Relaxed crystal structures

Re2O5F (P4/mmm), relaxed in r2SCAN:
{"group": "P4/mmm", "cell": {"a": 3.742, "c": 7.739}, "sites": [["Re", "2g", 0, 0, 0.2354], ["O", "1a", 0, 0, 0], ["F", "1b", 0, 0, 0.5], ["O", "4i", 0, 0.5, 0.2469]]}

MgNb2O5 (Cmcm), relaxed in r2SCAN:
{"group": "Cmcm", "cell": {"a": 3.765, "b": 10.012, "c": 10.649}, "sites": [["Mg", "4c", 0, 0.2144, 0.25], ["Nb", "8f", 0, 0.1139, 0.5607], ["O", "4c", 0, 0.8024, 0.25], ["O", "8f", 0, 0.0685, 0.125], ["O", "8f", 0, 0.3283, 0.0557]]}

NaNb2O5 (Cmcm), relaxed in r2SCAN:
{"group": "Cmcm", "cell": {"a": 3.844, "b": 10.336, "c": 10.704}, "sites": [["Na", "4c", 0, 0.1916, 0.25], ["Nb", "8f", 0, 0.1327, 0.5725], ["O", "4c", 0, 0.8135, 0.25], ["O", "8f", 0, 0.0408, 0.1079], ["O", "8f", 0, 0.3136, 0.0514]]}

KNb2O5 (Cmmm), relaxed in r2SCAN:
{"group": "Cmmm", "cell": {"a": 4.106, "b": 12.425, "c": 3.918}, "sites": [["K", "2a", 0, 0, 0], ["Nb", "4j", 0, 0.3413, 0.5], ["O", "2c", 0.5, 0, 0.5], ["O", "4i", 0, 0.3423, 0], ["O", "4j", 0, 0.1673, 0.5]]}

BaNb2O5 (Cmmm), relaxed in r2SCAN:
{"group": "Cmmm", "cell": {"a": 4.167, "b": 12.428, "c": 3.971}, "sites": [["Ba", "2a", 0, 0, 0], ["Nb", "4j", 0, 0.3328, 0.5], ["O", "2c", 0.5, 0, 0.5], ["O", "4i", 0, 0.3394, 0], ["O", "4j", 0, 0.1607, 0.5]]}

KMo2O5 (P2/m), relaxed in r2SCAN:
{"group": "P2/m", "cell": {"a": 4.112, "b": 3.82, "c": 6.205, "beta": 105.21}, "sites": [["K", "1a", 0, 0, 0], ["Mo", "2n", 0.3699, 0.5, 0.6703], ["O", "1e", 0.5, 0.5, 0], ["O", "2m", 0.363, 0, 0.6745], ["O", "2n", 0.1389, 0.5, 0.337]]}

BaMo2O5 (P2/m), relaxed in r2SCAN:
{"group": "P2/m", "cell": {"a": 4.166, "b": 3.889, "c": 6.285, "beta": 104.95}, "sites": [["Ba", "1a", 0, 0, 0], ["Mo", "2n", 0.3682, 0.5, 0.6594], ["O", "1e", 0.5, 0.5, 0], ["O", "2m", 0.3617, 0, 0.6741], ["O", "2n", 0.1363, 0.5, 0.3301]]}

KNb2O5 (C2/m), relaxed in r2SCAN:
{"group": "C2/m", "cell": {"a": 17.546, "b": 4.038, "c": 9.365, "beta": 104.34}, "sites": [["K", "4i", 0.367, 0, 0.0235], ["K", "2d", 0, 0.5, 0.5], ["Nb", "4i", 0.0393, 0, 0.2173], ["Nb", "4i", 0.2212, 0, 0.3514], ["Nb", "4i", 0.837, 0, 0.3194], ["O", "4i", 0.5414, 0, 0.2123], ["O", "4i", 0.1162, 0, 0.4179], ["O", "4i", 0.1551, 0, 0.1706], ["O", "4i", 0.6585, 0, 0.6517], ["O", "4i", 0.7345, 0, 0.4042], ["O", "4i", 0.7896, 0, 0.132], ["O", "4i", 0.9487, 0, 0.2917], ["O", "2a", 0, 0, 0]]}
